Relaxed structures: amorphous P0.9Al0.1O2.4 on 4H-SiC

The learned potential PET-MAD made the insulator by melting and quenching. DFT then relaxed each cell, the stacks only partly.

A periodic stack with two interfaces, and hydrogen caps where the channel is cut (Al3C120H24O84P27Si120), relaxed in r2SCAN:
378
Lattice="9.2284 5.328 0 -9.2284 5.328 0 0 0 51.747" pbc="T T T"
Si 3.116 5.296 0.011
Si 0.003 5.364 0.03
Si -1.5 7.967 0.031
Si 1.499 7.961 0.001
Si 4.622 2.712 0.055
Si 6.121 5.281 0.062
Si -3.098 5.378 0.052
Si 4.612 7.943 0.06
C -0.05 1.805 0.517
C -7.675 4.448 0.523
C 1.54 4.428 0.573
C -1.545 4.471 0.604
C -6.148 7.081 0.566
C 3.052 7.09 0.6
C -1.525 9.76 0.596
C -4.587 4.406 0.662
C 4.606 4.44 0.747
C -3.071 7.139 0.652
C 0.005 7.102 0.724
C 6.144 7.066 0.662
Si -0.014 1.783 2.47
Si -7.686 4.442 2.475
Si -4.609 4.433 2.528
Si -1.538 4.445 2.508
Si 1.54 4.437 2.494
Si -6.152 7.097 2.489
Si -3.072 7.114 2.527
Si 3.069 7.098 2.508
Si 6.154 7.095 2.529
Si -1.535 9.765 2.503
Si 4.612 4.44 2.566
Si 0.001 7.103 2.553
C -1.538 0.888 3.142
C 1.538 0.888 3.142
C -6.152 3.552 3.142
C -3.076 3.552 3.142
C 0 3.552 3.142
C 3.076 3.552 3.142
C 6.152 3.552 3.142
C -4.614 6.216 3.142
C -1.538 6.216 3.142
C 1.538 6.216 3.142
C 4.614 6.216 3.142
C 0 8.88 3.142
Si -1.538 0.888 5.036
Si 1.538 0.888 5.036
Si -6.152 3.552 5.036
Si -3.076 3.552 5.036
Si 0 3.552 5.036
Si 3.076 3.552 5.036
Si 6.152 3.552 5.036
Si -4.614 6.216 5.036
Si -1.538 6.216 5.036
Si 1.538 6.216 5.036
Si 4.614 6.216 5.036
Si 0 8.88 5.036
C -3.076 1.776 5.666
C 0 1.776 5.666
C 3.076 1.776 5.666
C -7.69 4.44 5.666
C -4.614 4.44 5.666
C -1.538 4.44 5.666
C 1.538 4.44 5.666
C 4.614 4.44 5.666
C 7.69 4.44 5.666
C -3.076 7.104 5.666
C 0 7.104 5.666
C 3.076 7.104 5.666
Si -3.076 1.776 7.554
Si 0 1.776 7.554
Si 3.076 1.776 7.554
Si -7.69 4.44 7.554
Si -4.614 4.44 7.554
Si -1.538 4.44 7.554
Si 1.538 4.44 7.554
Si 4.614 4.44 7.554
Si 7.69 4.44 7.554
Si -3.076 7.104 7.554
Si 0 7.104 7.554
Si 3.076 7.104 7.554
C 0 0 8.178
C -4.614 2.664 8.178
C -1.538 2.664 8.178
C 1.538 2.664 8.178
C 4.614 2.664 8.178
C -6.152 5.328 8.178
C -3.076 5.328 8.178
C 0 5.328 8.178
C 3.076 5.328 8.178
C 6.152 5.328 8.178
C -1.538 7.992 8.178
C 1.538 7.992 8.178
Si 0 0 10.071
Si -4.614 2.664 10.071
Si -1.538 2.664 10.071
Si 1.538 2.664 10.071
Si 4.614 2.664 10.071
Si -6.152 5.328 10.071
Si -3.076 5.328 10.071
Si 0 5.328 10.071
Si 3.076 5.328 10.071
Si 6.152 5.328 10.071
Si -1.538 7.992 10.071
Si 1.538 7.992 10.071
C -3.076 1.776 10.702
C 0 1.776 10.702
C 3.076 1.776 10.702
C -7.69 4.44 10.702
C -4.614 4.44 10.702
C -1.538 4.44 10.702
C 1.538 4.44 10.702
C 4.614 4.44 10.702
C 7.69 4.44 10.702
C -3.076 7.104 10.702
C 0 7.104 10.702
C 3.076 7.104 10.702
H -3.076 1.776 11.772
H 0 1.776 11.772
H 3.076 1.776 11.772
H -7.69 4.44 11.772
H -4.614 4.44 11.772
H -1.538 4.44 11.772
H 1.538 4.44 11.772
H 4.614 4.44 11.772
H 7.69 4.44 11.772
H -3.076 7.104 11.772
H 0 7.104 11.772
H 3.076 7.104 11.772
H -3.076 1.776 15.632
H 0 1.776 15.632
H 3.076 1.776 15.632
H -7.69 4.44 15.632
H -4.614 4.44 15.632
H -1.538 4.44 15.632
H 1.538 4.44 15.632
H 4.614 4.44 15.632
H 7.69 4.44 15.632
H -3.076 7.104 15.632
H 0 7.104 15.632
H 3.076 7.104 15.632
C -3.076 1.776 16.702
C 0 1.776 16.702
C 3.076 1.776 16.702
C -7.69 4.44 16.702
C -4.614 4.44 16.702
C -1.538 4.44 16.702
C 1.538 4.44 16.702
C 4.614 4.44 16.702
C 7.69 4.44 16.702
C -3.076 7.104 16.702
C 0 7.104 16.702
C 3.076 7.104 16.702
Si 0 0 17.333
Si -4.614 2.664 17.333
Si -1.538 2.664 17.333
Si 1.538 2.664 17.333
Si 4.614 2.664 17.333
Si -6.152 5.328 17.333
Si -3.076 5.328 17.333
Si 0 5.328 17.333
Si 3.076 5.328 17.333
Si 6.152 5.328 17.333
Si -1.538 7.992 17.333
Si 1.538 7.992 17.333
C 0 0 19.227
C -4.614 2.664 19.227
C -1.538 2.664 19.227
C 1.538 2.664 19.227
C 4.614 2.664 19.227
C -6.152 5.328 19.227
C -3.076 5.328 19.227
C 0 5.328 19.227
C 3.076 5.328 19.227
C 6.152 5.328 19.227
C -1.538 7.992 19.227
C 1.538 7.992 19.227
Si -3.076 1.776 19.85
Si 0 1.776 19.85
Si 3.076 1.776 19.85
Si -7.69 4.44 19.85
Si -4.614 4.44 19.85
Si -1.538 4.44 19.85
Si 1.538 4.44 19.85
Si 4.614 4.44 19.85
Si 7.69 4.44 19.85
Si -3.076 7.104 19.85
Si 0 7.104 19.85
Si 3.076 7.104 19.85
C -3.076 1.776 21.738
C 0 1.776 21.738
C 3.076 1.776 21.738
C -7.69 4.44 21.738
C -4.614 4.44 21.738
C -1.538 4.44 21.738
C 1.538 4.44 21.738
C 4.614 4.44 21.738
C 7.69 4.44 21.738
C -3.076 7.104 21.738
C 0 7.104 21.738
C 3.076 7.104 21.738
Si -1.538 0.888 22.369
Si 1.538 0.888 22.369
Si -6.152 3.552 22.369
Si -3.076 3.552 22.369
Si 0 3.552 22.369
Si 3.076 3.552 22.369
Si 6.152 3.552 22.369
Si -4.614 6.216 22.369
Si -1.538 6.216 22.369
Si 1.538 6.216 22.369
Si 4.614 6.216 22.369
Si 0 8.88 22.369
C -1.538 0.888 24.262
C 1.538 0.888 24.262
C -6.152 3.552 24.262
C -3.076 3.552 24.262
C 0 3.552 24.262
C 3.076 3.552 24.262
C 6.152 3.552 24.262
C -4.614 6.216 24.262
C -1.538 6.216 24.262
C 1.538 6.216 24.262
C 4.614 6.216 24.262
C 0 8.88 24.262
Si -3.084 1.784 24.88
Si 0.003 1.781 24.905
Si -7.694 4.444 24.873
Si -4.617 4.442 24.862
Si -1.532 4.428 24.902
Si 1.542 4.434 24.889
Si 4.601 4.445 24.928
Si 7.692 4.453 24.875
Si -6.137 7.094 24.898
Si -3.075 7.097 24.885
Si -0.001 7.104 24.912
Si 3.072 7.093 24.88
C -4.623 4.442 26.718
C -7.704 4.453 26.738
C 7.688 4.486 26.737
C -3.119 1.809 26.756
C 0.012 1.791 26.796
C -1.527 4.41 26.82
C 1.543 4.414 26.758
C -6.095 7.075 26.795
C -3.053 7.082 26.767
C 3.046 7.083 26.756
C 4.583 4.456 26.892
C -0.009 7.104 26.876
Si 4.551 8.017 27.339
Si 0.007 0.023 27.399
Si -1.559 2.615 27.432
Si 1.599 2.631 27.426
Si -6.154 5.297 27.371
Si -3.084 5.283 27.365
Si 0.024 5.272 27.402
Si 6.151 5.383 27.383
Si -4.559 7.976 27.435
Si 1.547 8.026 27.368
Si -1.568 8.056 27.362
Si 2.982 5.344 27.485
O 0.068 0.082 29.005
O 1.906 2.574 28.973
O -6.193 5.011 29.032
O -3.214 5.038 28.961
O 0.178 5.073 29.04
O 6.211 5.585 28.999
O 1.756 8.185 29.008
O 4.225 8.169 28.961
O -1.777 8.404 28.95
O -1.703 2.366 29.052
O -4.252 7.96 29.066
O 2.593 5.498 29.152
P 3.015 8.878 29.673
P 6.714 6.704 30.036
P -2.952 8.173 29.986
P 1.335 5.196 30.099
P -2.775 5.238 30.477
O -2.477 6.777 30.455
P 0.035 0.088 30.622
Al 2.131 2.374 30.704
O 5.648 7.264 30.821
O -1.631 4.465 30.886
O 7.811 6.005 30.879
O 6.104 3.812 31.041
O 1.617 4.042 31
O 0.866 6.351 30.981
O 0.967 1.18 31.072
O 3.013 8.835 31.126
O 0.257 9.402 31.117
O -4.145 5.186 31.186
O -5.595 7.207 31.407
P -4.794 6.224 32.292
O -0.967 7.391 32.338
P 0.394 6.803 32.527
O 1.583 7.586 32.918
O -2.876 3.397 33.006
O -3.666 6.908 32.975
O -5.696 5.318 33.057
Al 2.709 8.999 33.167
O 3.768 4.978 33.272
O 0.226 5.537 33.434
O -0.333 0.502 33.615
Al -2.16 7.857 33.719
P -3.701 2.623 33.911
O 5.844 6.378 33.895
O 4.019 8.082 33.907
O 5.971 3.911 34.103
P 4.976 5.042 34.075
O -0.751 8.765 34.418
O 1.592 9.662 34.36
P 0.115 10.006 34.401
O -1.8 6.425 34.739
P -0.513 5.655 34.948
O -1.029 4.13 35.046
O -3.289 3.001 35.457
O 4.565 5.232 35.683
O -1.102 1.941 35.898
O 0.467 6.019 35.949
P -1.884 3.341 36.084
O 0.025 10.418 36.078
P -1.004 0.65 36.722
O 6.827 5.311 36.709
P 5.3 4.921 37.002
O -1.987 3.776 37.461
O 1.343 2.436 37.734
O 5.141 3.662 37.682
O 4.798 6.214 37.895
O -0.675 0.943 38.186
O -0.881 8.803 38.749
P 0.728 1.663 38.794
O -7.617 5.439 38.829
O -4.122 2.844 39.442
P 5.202 6.523 39.369
O 2.57 8.705 39.733
O 6.344 5.851 39.932
P -7.471 4.724 40.144
O 0.474 1.882 40.213
P -0.943 8.899 40.193
O 3.805 6.537 40.282
P 3.853 8.117 40.414
O 0.439 9.528 40.791
O -6.615 5.409 41.19
O -1.819 8.525 41.273
O -5.16 3.371 41.759
P -5.982 4.776 42.668
O -4.873 5.624 43.031
O -7.073 4.109 43.35
O 1.815 3.368 47.627
O -0.624 10.122 47.623
O 4.681 4.395 48.016
O -0.029 7.035 48
O -4.671 6.416 48.13
O 6.102 7 48.144
O -7.633 6.106 48.336
P 0.022 0.388 48.512
O -0.285 1.986 48.511
P 1.299 2.367 48.515
O -3.921 4.034 48.508
P -3.393 2.675 49.139
P -4.444 5.406 49.125
P 4.658 4.412 49.446
P -0.019 7.065 49.433
O 1.593 2.644 50.055
O -2.158 2.989 50.131
O -5.723 5.124 50.073
O 3.392 5.141 50.141
O 9.141 5.32 50.05
O -0.012 5.619 50.147
O 1.252 7.786 50.122
O 4.647 2.981 50.183
O 5.912 5.113 50.188
O -3.284 5.626 50.189
O -1.257 7.802 50.152
O 4.654 7.764 50.178
Si -0.016 0.012 51.677
Si -1.66 2.716 51.701
Si 1.534 2.652 51.683
Si -6.071 5.286 51.692

A periodic stack with two interfaces, and hydrogen caps where the channel is cut (Al3C120H24O84P27Si120), relaxed in r2SCAN:
378
Lattice="9.2284 5.328 0 -9.2284 5.328 0 0 0 48.0776" pbc="T T T"
Si -9.188 5.308 0.018
Si -6.181 5.301 -0.004
Si -3.094 5.397 0.014
Si 6.178 5.357 0.013
Si -4.572 7.993 0.03
Si -1.575 7.976 0.012
Si 1.545 8.045 0.005
Si 1.551 2.689 0.059
Si 0.019 5.323 0.061
Si 3.044 5.318 0.079
C -4.608 4.411 0.528
C -3.038 1.788 0.648
C 0.014 1.776 0.595
C -1.547 4.464 0.587
C 4.617 4.458 0.6
C -6.138 7.101 0.58
C 0.007 7.115 0.576
C 3.086 7.112 0.571
C -1.526 9.766 0.589
C -7.683 4.444 0.718
C 1.533 4.438 0.732
C -3.076 7.121 0.736
Si -3.069 1.781 2.519
Si 0.002 1.773 2.509
Si -4.614 4.428 2.481
Si -1.543 4.444 2.506
Si 4.616 4.442 2.514
Si -6.149 7.1 2.506
Si 0 7.107 2.506
Si 3.08 7.109 2.5
Si -1.536 9.766 2.505
Si -7.689 4.44 2.551
Si 1.536 4.438 2.569
Si -3.075 7.107 2.56
C -1.538 0.888 3.142
C 1.538 0.888 3.142
C -6.152 3.552 3.142
C -3.076 3.552 3.142
C 0 3.552 3.142
C 3.076 3.552 3.142
C 6.152 3.552 3.142
C -4.614 6.216 3.142
C -1.538 6.216 3.142
C 1.538 6.216 3.142
C 4.614 6.216 3.142
C 0 8.88 3.142
Si -1.538 0.888 5.036
Si 1.538 0.888 5.036
Si -6.152 3.552 5.036
Si -3.076 3.552 5.036
Si 0 3.552 5.036
Si 3.076 3.552 5.036
Si 6.152 3.552 5.036
Si -4.614 6.216 5.036
Si -1.538 6.216 5.036
Si 1.538 6.216 5.036
Si 4.614 6.216 5.036
Si 0 8.88 5.036
C -3.076 1.776 5.666
C 0 1.776 5.666
C 3.076 1.776 5.666
C -7.69 4.44 5.666
C -4.614 4.44 5.666
C -1.538 4.44 5.666
C 1.538 4.44 5.666
C 4.614 4.44 5.666
C 7.69 4.44 5.666
C -3.076 7.104 5.666
C 0 7.104 5.666
C 3.076 7.104 5.666
Si -3.076 1.776 7.554
Si 0 1.776 7.554
Si 3.076 1.776 7.554
Si -7.69 4.44 7.554
Si -4.614 4.44 7.554
Si -1.538 4.44 7.554
Si 1.538 4.44 7.554
Si 4.614 4.44 7.554
Si 7.69 4.44 7.554
Si -3.076 7.104 7.554
Si 0 7.104 7.554
Si 3.076 7.104 7.554
C 0 0 8.178
C -4.614 2.664 8.178
C -1.538 2.664 8.178
C 1.538 2.664 8.178
C 4.614 2.664 8.178
C -6.152 5.328 8.178
C -3.076 5.328 8.178
C 0 5.328 8.178
C 3.076 5.328 8.178
C 6.152 5.328 8.178
C -1.538 7.992 8.178
C 1.538 7.992 8.178
Si 0 0 10.071
Si -4.614 2.664 10.071
Si -1.538 2.664 10.071
Si 1.538 2.664 10.071
Si 4.614 2.664 10.071
Si -6.152 5.328 10.071
Si -3.076 5.328 10.071
Si 0 5.328 10.071
Si 3.076 5.328 10.071
Si 6.152 5.328 10.071
Si -1.538 7.992 10.071
Si 1.538 7.992 10.071
C -3.076 1.776 10.702
C 0 1.776 10.702
C 3.076 1.776 10.702
C -7.69 4.44 10.702
C -4.614 4.44 10.702
C -1.538 4.44 10.702
C 1.538 4.44 10.702
C 4.614 4.44 10.702
C 7.69 4.44 10.702
C -3.076 7.104 10.702
C 0 7.104 10.702
C 3.076 7.104 10.702
H -3.076 1.776 11.772
H 0 1.776 11.772
H 3.076 1.776 11.772
H -7.69 4.44 11.772
H -4.614 4.44 11.772
H -1.538 4.44 11.772
H 1.538 4.44 11.772
H 4.614 4.44 11.772
H 7.69 4.44 11.772
H -3.076 7.104 11.772
H 0 7.104 11.772
H 3.076 7.104 11.772
H -3.076 1.776 15.632
H 0 1.776 15.632
H 3.076 1.776 15.632
H -7.69 4.44 15.632
H -4.614 4.44 15.632
H -1.538 4.44 15.632
H 1.538 4.44 15.632
H 4.614 4.44 15.632
H 7.69 4.44 15.632
H -3.076 7.104 15.632
H 0 7.104 15.632
H 3.076 7.104 15.632
C -3.076 1.776 16.702
C 0 1.776 16.702
C 3.076 1.776 16.702
C -7.69 4.44 16.702
C -4.614 4.44 16.702
C -1.538 4.44 16.702
C 1.538 4.44 16.702
C 4.614 4.44 16.702
C 7.69 4.44 16.702
C -3.076 7.104 16.702
C 0 7.104 16.702
C 3.076 7.104 16.702
Si 0 0 17.333
Si -4.614 2.664 17.333
Si -1.538 2.664 17.333
Si 1.538 2.664 17.333
Si 4.614 2.664 17.333
Si -6.152 5.328 17.333
Si -3.076 5.328 17.333
Si 0 5.328 17.333
Si 3.076 5.328 17.333
Si 6.152 5.328 17.333
Si -1.538 7.992 17.333
Si 1.538 7.992 17.333
C 0 0 19.227
C -4.614 2.664 19.227
C -1.538 2.664 19.227
C 1.538 2.664 19.227
C 4.614 2.664 19.227
C -6.152 5.328 19.227
C -3.076 5.328 19.227
C 0 5.328 19.227
C 3.076 5.328 19.227
C 6.152 5.328 19.227
C -1.538 7.992 19.227
C 1.538 7.992 19.227
Si -3.076 1.776 19.85
Si 0 1.776 19.85
Si 3.076 1.776 19.85
Si -7.69 4.44 19.85
Si -4.614 4.44 19.85
Si -1.538 4.44 19.85
Si 1.538 4.44 19.85
Si 4.614 4.44 19.85
Si 7.69 4.44 19.85
Si -3.076 7.104 19.85
Si 0 7.104 19.85
Si 3.076 7.104 19.85
C -3.076 1.776 21.738
C 0 1.776 21.738
C 3.076 1.776 21.738
C -7.69 4.44 21.738
C -4.614 4.44 21.738
C -1.538 4.44 21.738
C 1.538 4.44 21.738
C 4.614 4.44 21.738
C 7.69 4.44 21.738
C -3.076 7.104 21.738
C 0 7.104 21.738
C 3.076 7.104 21.738
Si -1.538 0.888 22.369
Si 1.538 0.888 22.369
Si -6.152 3.552 22.369
Si -3.076 3.552 22.369
Si 0 3.552 22.369
Si 3.076 3.552 22.369
Si 6.152 3.552 22.369
Si -4.614 6.216 22.369
Si -1.538 6.216 22.369
Si 1.538 6.216 22.369
Si 4.614 6.216 22.369
Si 0 8.88 22.369
C -1.538 0.888 24.262
C 1.538 0.888 24.262
C -6.152 3.552 24.262
C -3.076 3.552 24.262
C 0 3.552 24.262
C 3.076 3.552 24.262
C 6.152 3.552 24.262
C -4.614 6.216 24.262
C -1.538 6.216 24.262
C 1.538 6.216 24.262
C 4.614 6.216 24.262
C 0 8.88 24.262
Si 3.072 1.773 24.841
Si -0.005 1.777 24.905
Si -7.686 4.439 24.91
Si -4.617 4.442 24.913
Si -1.539 4.443 24.855
Si 1.534 4.445 24.903
Si 4.611 4.443 24.896
Si 7.692 4.441 24.892
Si -3.076 7.105 24.902
Si -0.007 7.106 24.933
Si 3.074 7.105 24.856
Si 6.149 7.097 24.908
C 3.05 1.777 26.659
C -1.553 4.453 26.678
C 3.062 7.114 26.684
C -0.022 1.792 26.818
C -7.684 4.445 26.822
C 4.598 4.448 26.794
C -4.625 4.452 26.838
C 1.52 4.461 26.814
C 7.696 4.455 26.76
C -3.095 7.117 26.806
C 6.135 7.09 26.824
C -0.026 7.116 26.889
Si 1.55 2.666 27.347
Si 4.55 2.652 27.326
Si -0.001 0.005 27.417
Si -1.574 2.717 27.375
Si -3.053 5.326 27.389
Si -0.059 5.299 27.43
Si 6.157 5.297 27.422
Si -6.162 5.39 27.413
Si 3.064 5.375 27.378
Si 1.567 7.981 27.415
Si 4.572 7.977 27.383
Si -1.583 8.043 27.459
O 4.286 2.554 28.939
O 1.787 2.569 28.963
O -1.705 3.006 28.977
O -0.313 5.085 29.047
O -2.81 5.241 29.011
O -6.171 5.736 29.041
O 3.071 5.654 29.003
O 1.847 7.843 29.039
O 4.349 7.824 29.005
O 0.065 10.552 29.033
O 6.24 5.104 29.056
O -1.75 8.254 29.087
P 3.046 1.894 29.68
P -1.619 4.421 29.736
P 3.105 7.099 29.715
P 6.706 3.939 30.076
P -0.174 0.26 30.566
O -0.365 1.664 30.834
O 5.697 3.369 30.923
O 7.833 4.637 30.91
O 2.996 2.043 31.107
O 3.175 7.079 31.146
O -1.707 4.365 31.164
O -8.231 4.838 31.257
O 0.217 6.264 31.942
O -5.995 5.015 32.383
P -7.411 5.167 32.636
O 1.442 4.37 33.149
P 0.886 5.801 33.142
O 1.202 1.132 33.153
O 2.057 6.886 33.516
O 1.207 9.3 33.556
Al 1.703 2.724 33.76
O 3.378 2.429 34.15
O -5.759 3.423 34.444
O -3.289 7.82 34.413
P 1.975 8.187 34.397
O -0.031 5.949 34.466
O -4.518 5.633 34.715
P -4.565 7.227 34.738
O 0.737 2.71 35.283
P -5.405 4.58 35.511
O 2.546 5.116 35.463
O -2.033 4.896 35.605
O -2.468 2.203 35.745
O 1.451 7.908 35.724
P -0.795 5.608 35.774
O 4.384 6.744 35.955
O -6.556 5.235 36.102
O -4.383 3.821 36.427
O -4.875 7.448 36.395
P -3.657 2.396 36.54
P 3.366 5.734 36.486
O -0.933 6.945 36.568
P 0.683 3.269 36.654
O 0.287 4.775 36.692
O 4.268 4.532 37.139
O -0.433 9.418 37.169
P 3.711 3.096 37.348
O 2.155 3.17 37.303
O -0.182 2.498 37.645
P -0.586 8.063 37.635
O 2.685 6.238 37.794
O 5.547 7.406 38.022
O 2.788 8.776 38.313
O 0.591 7.374 38.454
P 2.152 7.527 38.64
O -1.807 7.865 38.646
O 4.036 2.702 38.757
O 6.419 4.783 39.081
P -0.47 2.915 39.282
O -0.81 4.33 39.35
Al 6.134 6.486 39.385
O -4.1 5.833 39.594
O -1.514 1.881 39.713
P -2.178 8.927 39.813
O 0.906 2.524 39.866
P -4.54 7.135 40.029
O 2.297 7.002 40.094
O 4.726 6.419 40.447
O 2.914 4.647 40.474
O -3.435 8.164 40.49
O -1.125 9.17 40.78
Al 2.199 3.114 40.86
P 3.314 6.072 40.962
O -5.694 7.311 41.011
O 3.051 6.313 42.379
O 1.381 3.063 42.462
O -0.376 5.014 42.797
P 0.44 3.915 43.234
O -0.365 2.815 44.2
O -7.717 4.473 44.312
O -3.134 7.212 44.327
O 1.55 4.474 44.431
O -2.598 1.714 44.584
O 4.467 5.712 44.635
O -2.462 4.253 44.661
P -1.756 3.026 44.907
P 5.434 6.424 45.416
P -7.702 4.452 45.744
P -3.112 7.176 45.757
P 1.542 4.457 45.912
O -1.38 2.708 46.439
O 4.864 7.619 46.371
O 1.573 2.998 46.481
O -8.952 5.175 46.468
O -6.447 5.18 46.451
O 0.264 5.162 46.482
O 2.76 5.198 46.51
O 6.224 5.506 46.466
O -3.179 5.757 46.501
O -1.821 7.844 46.468
O -4.34 7.939 46.482
O 1.539 8.329 46.456
Si 4.673 7.928 47.996
Si -1.517 2.681 48.057
